Relaxed point defects in AgAlTe2 (I-42d)

Each is one defect in a periodic cell, named by the atoms that it adds and removes. Nearby atoms may have rearranged, and its site needn't be the most stable one. Unless it was free, the lattice is the bulk crystal's, which may come from another functional.

Al in place of one Ag atom (Ag11Al13Te24, charge +1, atomic moments summing to 0.4 μB), relaxed in r2SCAN+rVV10:
48
Lattice="-9.5159 3.172 -6.0099 -3.172 9.5159 6.0099 3.172 9.5159 -6.0099" pbc="T T T"
Ag -6.317 9.556 -9.056
Ag -6.375 15.818 -9.076
Al -3.206 12.633 -9.025
Te -7.93 7.85 -7.546
Te -4.776 11.224 -7.485
Te -7.929 14.17 -7.486
Al -6.381 6.341 -6.074
Ag -3.195 9.488 -5.987
Al -6.358 12.692 -5.986
Al -0.126 12.807 -5.992
Ag -9.52 15.853 -5.954
Al -6.221 18.909 -5.968
Ag -3.168 15.872 -5.943
Te -7.899 4.648 -4.622
Te 1.511 8.026 -4.56
Te -4.941 7.893 -4.526
Te -7.819 11.106 -4.487
Te -1.488 11.117 -4.516
Te -4.889 14.265 -4.485
Te -7.781 17.428 -4.482
Ag -3.177 6.367 -3.018
Al -6.354 9.504 -3.01
Al -0.005 9.588 -2.995
Ag -9.526 12.699 -2.974
Ag -3.188 12.681 -2.976
Al -6.338 15.842 -2.982
Al 0.003 15.856 -2.99
Ag -3.127 19.043 -2.947
Te -4.845 4.691 -1.562
Te -7.899 7.963 -1.55
Te -1.657 1.853 -1.457
Te -1.574 8.069 -1.534
Te -4.776 10.958 -1.491
Te -7.926 14.387 -1.482
Te -1.566 14.387 -1.493
Te -4.755 17.33 -1.494
Te -10.983 10.871 -1.447
Ag 0 6.369 -0.001
Al -3.171 9.508 -0.013
Ag -6.323 12.686 0.032
Al -3.151 15.87 -0.044
Te -1.729 4.785 1.493
Te -4.608 7.944 1.537
Te -8.027 11.08 1.526
Te -1.73 11.086 1.525
Te -4.605 14.316 1.497
Al -3.156 12.725 2.981
Al -3.205 9.478 5.745

One interstitial Ag atom (Ag25Al24Te48, charge +1), loosely relaxed in r2SCAN+rVV10:
97
Lattice="-9.5159 -9.5159 -6.0099 9.5159 -9.5159 -6.0099 6.344 -6.344 12.0197" pbc="T T T"
Te 1.717 -17.434 -10.516
Ag 0.001 -15.862 -9.01
Te 1.6 -20.468 -7.49
Te -4.756 -14.149 -7.513
Te 1.587 -14.143 -7.513
Al 6.281 -12.621 -6.084
Al -0.014 -19.016 -6.002
Ag 3.159 -15.868 -6.019
Al -6.33 -12.667 -6.036
Al -0.014 -12.694 -6.017
Ag -3.173 -9.518 -6.012
Te 4.889 -20.612 -4.502
Te 1.453 -17.441 -4.502
Te -1.463 -14.276 -4.512
Te 4.875 -14.27 -4.513
Ag 7.931 -14.287 -4.507
Te -4.884 -11.108 -4.511
Te 1.45 -11.115 -4.519
Te 7.781 -11.065 -4.548
Te -1.457 -7.932 -4.515
Te 4.884 -7.939 -4.522
Ag 3.148 -19.052 -3.013
Al -0.011 -15.857 -3.007
Ag -3.171 -12.691 -3.011
Ag 3.157 -12.682 -2.997
Ag 9.54 -12.623 -2.971
Al -6.343 -9.515 -3.027
Al -0.013 -9.534 -3.024
Al 6.323 -9.496 -2.985
Ag -3.193 -6.367 -3.028
Ag 3.18 -6.341 -3.014
Al 6.276 -15.925 -2.941
Te 4.752 -23.654 -1.507
Te 4.704 -17.354 -1.462
Te -1.587 -17.317 -1.506
Te 1.58 -14.407 -1.509
Te 7.894 -14.422 -1.459
Te -1.581 -10.982 -1.505
Te 4.749 -10.972 -1.502
Te -4.77 -8.063 -1.508
Te 1.596 -8.081 -1.537
Te 7.927 -8.056 -1.507
Te -1.61 -4.608 -1.55
Ag 6.336 -19.056 0.013
Al -3.17 -15.86 -0.01
Al 3.136 -15.854 0.025
Al 9.548 -15.881 0.02
Ag -6.335 -12.691 0.004
Ag 0 -12.692 0
Ag 6.316 -12.667 0.029
Al -3.19 -9.54 -0.031
Al 3.17 -9.52 0.009
Ag 0.034 -6.423 -0.026
Ag 6.343 -6.345 0.001
Te 4.62 -20.632 1.513
Te 1.694 -17.452 1.513
Te 8.035 -17.437 1.486
Te -1.718 -14.276 1.492
Te 4.62 -14.281 1.506
Te 10.968 -14.258 1.502
Te 1.715 -11.111 1.495
Te 8.056 -11.095 1.502
Te -1.737 -7.974 1.542
Te 4.633 -7.936 1.495
Te 1.742 -4.758 1.499
Al 3.167 -19.032 3.002
Al 9.486 -19.039 2.976
Ag 6.329 -15.863 3.009
Ag -0.005 -15.849 3
Ag 12.691 -15.847 2.986
Al -3.168 -12.695 2.998
Al 3.169 -12.688 3.007
Al 9.501 -12.685 3.009
Ag 0.022 -9.545 3.027
Ag 6.341 -9.517 3.007
Al 3.191 -6.365 3.014
Te 4.749 -17.581 4.505
Te 11.045 -17.535 4.463
Te 1.59 -14.148 4.504
Te 7.911 -14.141 4.499
Te -1.594 -11.239 4.508
Te 4.747 -11.226 4.503
Te 11.085 -11.236 4.509
Te 1.591 -7.804 4.505
Te 4.757 -4.885 4.502
Ag -3.152 -15.833 5.988
Ag 9.482 -15.843 6.015
Al 0.004 -12.694 5.999
Al 6.331 -12.684 5.998
Al 12.68 -12.683 6.005
Ag 3.168 -9.518 6.014
Ag 9.507 -9.516 6.009
Te 1.45 -11.101 7.506
Te 7.802 -11.118 7.501
Te 4.883 -7.927 7.504
Al 6.38 -9.494 8.979
Te 7.929 -8.05 10.511

One Ag vacancy (Ag23Al24Te48, charge -1), relaxed in r2SCAN+rVV10:
95
Lattice="-9.5159 -9.5159 -6.0099 9.5159 -9.5159 -6.0099 6.344 -6.344 12.0197" pbc="T T T"
Te 1.638 -17.606 -10.695
Ag 0.081 -15.956 -9.117
Te 1.576 -14.169 -7.555
Te 1.588 -20.489 -7.537
Te -4.769 -14.135 -7.509
Al -6.38 -12.649 -6.051
Al 0.002 -19.029 -6.042
Ag 3.18 -15.85 -6.023
Al 0.005 -12.708 -6.035
Al 6.391 -12.652 -5.975
Te 7.883 -10.955 -4.682
Te 4.887 -20.635 -4.498
Te 1.456 -17.445 -4.519
Te -1.455 -14.282 -4.517
Te 4.901 -14.264 -4.513
Te -4.887 -11.115 -4.508
Te 1.455 -11.118 -4.522
Te -1.456 -7.936 -4.515
Te 4.887 -7.924 -4.509
Ag 9.445 -12.599 -3.099
Al 6.382 -9.555 -3.072
Al -6.377 -9.482 -3.067
Ag 3.177 -19.03 -3.007
Al -0.004 -15.869 -3.007
Al 6.342 -15.849 -2.995
Ag -3.172 -12.695 -3.008
Ag 3.173 -12.698 -3.003
Al 0 -9.527 -3.014
Ag -3.175 -6.341 -3.004
Ag 3.171 -6.349 -3.008
Te -1.593 -17.318 -1.498
Te 4.758 -17.312 -1.487
Te 1.573 -14.406 -1.496
Te 7.956 -14.382 -1.528
Te -1.586 -10.975 -1.498
Te 4.777 -10.973 -1.526
Te -4.77 -8.07 -1.521
Te 1.577 -8.065 -1.503
Te 7.929 -8.061 -1.533
Te -1.591 -4.633 -1.503
Te 4.908 -23.737 -1.335
Ag 6.346 -19.051 0.01
Ag 0.005 -19.033 0.002
Al 3.155 -15.865 0.015
Al 9.529 -15.84 0.001
Ag -0.016 -12.694 0.028
Ag 6.345 -12.696 -0.01
Al -3.192 -9.524 -0.001
Al 3.186 -9.522 -0.021
Ag 6.35 -6.354 -0.021
Ag 0.004 -6.333 0.015
Te 4.626 -20.642 1.51
Te 1.693 -17.434 1.533
Te 8.071 -17.441 1.493
Te -1.72 -14.279 1.532
Te 4.623 -14.271 1.504
Te 11 -14.284 1.529
Te 1.729 -11.095 1.497
Te 8.069 -11.103 1.49
Te -1.733 -7.931 1.501
Te 4.628 -7.933 1.494
Te 1.721 -4.74 1.512
Al 3.169 -19.049 2.993
Al 9.53 -19.032 3.006
Ag 6.352 -15.858 3.001
Al 3.161 -12.694 3.018
Al 9.528 -12.682 3.001
Ag 0.003 -9.509 3.003
Ag 6.343 -9.525 2.998
Al 3.172 -6.336 2.997
Ag -0.089 -15.942 3.097
Ag 12.775 -15.787 3.098
Al -3.213 -12.721 3.061
Te 4.756 -17.586 4.497
Te 11.125 -17.584 4.495
Te 1.563 -14.145 4.498
Te 7.933 -14.133 4.511
Te -1.576 -11.233 4.496
Te 4.753 -11.231 4.514
Te 11.114 -11.239 4.511
Te 1.596 -7.795 4.512
Te 4.765 -4.898 4.514
Ag 3.159 -15.861 5.997
Ag 9.531 -15.872 5.998
Al -0.049 -12.729 6.043
Al 6.35 -12.675 6.022
Al 12.726 -12.731 5.971
Ag 3.174 -9.51 6.037
Al 6.342 -6.348 6.039
Ag 3.163 -3.167 5.997
Te 1.437 -11.121 7.504
Te 7.796 -11.086 7.531
Te 4.887 -7.932 7.54
Al 6.381 -9.483 9.077
Te 7.78 -7.985 10.686
